Relaxed structures: P63/mmc Ti3Al(0001) on P-3m1 Ho2O2Se(0001)

3 cells of Ti3Al(0001) on 7 of Ho2O2Se(0001), with [1-100] along [5-4-10]; the film is strained by +0.8% and +0.8% in the plane and −0.3% along its normal. The learned potential PET-MAD placed the film on the substrate, for up to three pairs of terminations. DFT then relaxed up to 6 Å on each side of the interface, with the rest of the substrate held and the rest of the film rigid, and the same atoms of each slab alone.

The interface (15 Al, 42 Ho, 42 O, 21 Se and 45 Ti atoms), relaxed in r2SCAN+rVV10:
165
Lattice="-1.8948 9.8459 0 -7.5793 -6.5639 0 0 0 43.2" pbc="T T F"
O -7.579 -4.376 6.606
O -5.684 -1.094 6.606
O -1.895 -1.094 6.606
O -7.579 2.188 6.606
O -3.79 2.188 6.606
O -5.684 5.47 6.606
O -1.895 5.47 6.606
Ho -7.581 -2.189 7.181
Ho -3.791 -2.189 7.181
Ho -5.686 1.093 7.181
Ho -1.896 1.093 7.181
Ho -7.581 4.375 7.181
Ho -3.791 4.375 7.181
Ho -1.896 7.657 7.181
Se -5.685 -3.28 9.181
Se -7.58 0.002 9.181
Se -3.79 0.002 9.181
Se -0.001 0.002 9.181
Se -5.685 3.284 9.181
Se -1.895 3.284 9.181
Se -3.79 6.566 9.181
Ho -7.583 -4.377 11.18
Ho -5.689 -1.096 11.18
Ho -1.899 -1.095 11.18
Ho -7.583 2.186 11.18
Ho -3.794 2.186 11.18
Ho -5.689 5.468 11.18
Ho -1.899 5.468 11.18
O -7.579 -2.188 11.762
O -3.79 -2.188 11.762
O -5.684 1.094 11.762
O -1.895 1.094 11.762
O -7.579 4.376 11.762
O -3.79 4.376 11.762
O -1.895 7.658 11.762
O -7.579 -4.376 13.454
O -5.684 -1.094 13.454
O -1.895 -1.094 13.454
O -7.579 2.188 13.454
O -3.79 2.188 13.454
O -5.684 5.47 13.454
O -1.895 5.47 13.454
Ho -7.579 -2.188 14.015
Ho -3.79 -2.188 14.015
Ho -5.684 1.094 14.015
Ho -1.895 1.094 14.015
Ho -7.579 4.376 14.015
Ho -3.79 4.376 14.015
Ho -1.895 7.658 14.015
Se -5.684 -3.282 15.98
Se -7.579 0 15.98
Se -3.79 0 15.98
Se 0 0 15.98
Se -5.684 3.282 15.98
Se -1.895 3.282 15.98
Se -3.79 6.564 15.98
Ho -7.579 -4.376 17.945
Ho -5.684 -1.094 17.945
Ho -1.895 -1.094 17.945
Ho -7.579 2.188 17.945
Ho -3.79 2.188 17.945
Ho -5.684 5.47 17.945
Ho -1.895 5.47 17.945
O -7.579 -2.188 18.506
O -3.79 -2.188 18.506
O -5.684 1.094 18.506
O -1.895 1.094 18.506
O -7.579 4.376 18.506
O -3.79 4.376 18.506
O -1.895 7.658 18.506
O -7.579 -4.376 20.198
O -5.684 -1.094 20.198
O -1.895 -1.094 20.198
O -7.579 2.188 20.198
O -3.79 2.188 20.198
O -5.684 5.47 20.198
O -1.895 5.47 20.198
Ho -7.573 4.383 20.75
Ho -3.785 4.373 20.745
Ho -7.575 -2.191 20.76
Ho -3.794 -2.195 20.768
Ho -5.687 1.094 20.754
Ho -1.892 1.1 20.757
Ho -1.887 7.655 20.762
Se -7.513 -6.485 22.691
Se -3.837 0.014 22.703
Se -5.668 3.298 22.741
Se -1.902 3.332 22.708
Se -3.74 6.48 22.714
Se -5.709 -3.316 22.786
Se -7.54 -0.033 22.76
Ho -1.807 -1.095 24.448
Ho -7.562 2.176 24.608
Ho -3.748 2.186 24.643
Ho -7.75 -4.27 24.715
Ho -5.639 5.517 24.691
Ho -5.594 -1.18 24.761
Ho -1.822 5.511 24.773
O -3.6 -2.171 25.087
O -1.924 0.996 25.123
O -1.829 7.758 25.187
O -7.471 -2.085 25.772
O -2.533 3.575 25.805
O -6.468 0.693 25.85
O -5.459 3.422 25.984
Ti -3.292 -2.134 27.04
Ti -2.013 0.753 27.088
Ti -1.987 8.231 27.134
Al -6.762 -5.471 27.283
Ti -7.608 -0.363 27.267
Ti -5.899 -2.707 27.428
Al -4.746 0.214 27.36
Ti -6.685 2.256 27.381
Ti -3.867 2.977 27.398
Ti -1.143 3.476 27.359
Ti -5.904 4.989 27.515
Al -3.179 5.754 27.467
Ti -6.131 -0.906 29.543
Ti -1.439 5.102 29.549
Ti -7.069 -3.75 29.574
Al -4.242 -3.107 29.617
Ti -3.317 -0.413 29.63
Ti -0.434 0.144 29.624
Al -8.068 1.223 29.56
Ti -5.183 1.762 29.582
Al -2.33 2.288 29.581
Ti -7.148 3.963 29.59
Ti -4.187 4.49 29.628
Ti -3.338 7.265 29.655
Al -6.774 -5.329 31.888
Ti -5.797 -2.611 31.888
Ti -3.01 -2.064 31.887
Ti -7.723 -0.374 31.887
Al -4.879 0.141 31.888
Ti -2.038 0.72 31.887
Ti -6.8 2.312 31.887
Ti -3.902 2.859 31.888
Ti -1.115 3.405 31.887
Ti -5.828 5.096 31.887
Al -2.984 5.611 31.888
Ti -2.007 8.329 31.888
Ti -7.086 -3.714 34.219
Al -4.247 -3.142 34.16
Ti -6.123 -0.939 34.222
Ti -3.325 -0.397 34.221
Ti -0.439 0.155 34.222
Al -8.037 1.234 34.16
Ti -5.191 1.756 34.219
Al -2.352 2.328 34.16
Ti -7.114 3.979 34.221
Ti -4.228 4.531 34.222
Ti -1.43 5.073 34.221
Ti -3.296 7.226 34.219
Ti -5.72 -2.629 36.432
Ti -3.056 -2.113 36.429
Ti -7.736 -0.3 36.435
Ti -2.052 0.795 36.435
Ti -6.846 2.263 36.429
Ti -3.825 2.84 36.432
Ti -1.161 3.357 36.429
Ti -5.842 5.17 36.435
Ti -1.93 8.31 36.432
Al -6.769 -5.326 36.538
Al -4.874 0.144 36.538
Al -2.979 5.614 36.538

The strained slab of P63/mmc Ti3Al(0001) alone (15 Al and 45 Ti atoms), relaxed in r2SCAN+rVV10:
60
Lattice="-1.8948 9.8459 0 -7.5793 -6.5639 0 0 0 22.4" pbc="T T F"
Al -6.716 -5.321 6.558
Al -4.821 0.148 6.558
Al -2.926 5.619 6.557
Ti -5.692 -2.611 6.671
Ti -2.982 -2.091 6.679
Ti -7.673 -0.324 6.68
Ti -1.989 0.771 6.68
Ti -6.771 2.285 6.679
Ti -3.797 2.86 6.671
Ti -1.086 3.38 6.68
Ti -5.778 5.145 6.681
Ti -1.902 8.329 6.672
Ti -7.034 -3.702 8.859
Al -4.192 -3.131 8.932
Ti -6.071 -0.927 8.859
Ti -3.27 -0.387 8.868
Ti -0.387 0.168 8.859
Al -7.981 1.245 8.932
Ti -5.139 1.768 8.858
Al -2.297 2.339 8.932
Ti -7.06 3.989 8.868
Ti -4.176 4.543 8.86
Ti -1.375 5.083 8.868
Ti -3.245 7.238 8.858
Al -6.716 -5.319 11.199
Ti -5.74 -2.6 11.199
Ti -2.953 -2.054 11.198
Ti -7.666 -0.364 11.198
Al -4.822 0.151 11.199
Ti -1.981 0.73 11.198
Ti -6.742 2.322 11.198
Ti -3.845 2.87 11.199
Ti -1.058 3.416 11.198
Ti -5.771 5.106 11.198
Al -2.927 5.621 11.199
Ti -1.95 8.34 11.199
Ti -7.029 -3.703 13.529
Al -4.19 -3.131 13.471
Ti -6.066 -0.929 13.532
Ti -3.268 -0.387 13.531
Ti -0.381 0.166 13.532
Al -7.979 1.245 13.471
Ti -5.134 1.767 13.529
Al -2.295 2.339 13.471
Ti -7.057 3.989 13.531
Ti -4.171 4.541 13.532
Ti -1.373 5.083 13.531
Ti -3.239 7.237 13.529
Ti -5.662 -2.619 15.742
Ti -2.999 -2.103 15.739
Ti -7.679 -0.289 15.746
Ti -1.995 0.805 15.746
Ti -6.789 2.273 15.739
Ti -3.768 2.851 15.742
Ti -1.104 3.367 15.739
Ti -5.784 5.181 15.746
Ti -1.873 8.321 15.742
Al -6.712 -5.316 15.848
Al -4.817 0.154 15.848
Al -2.922 5.624 15.848
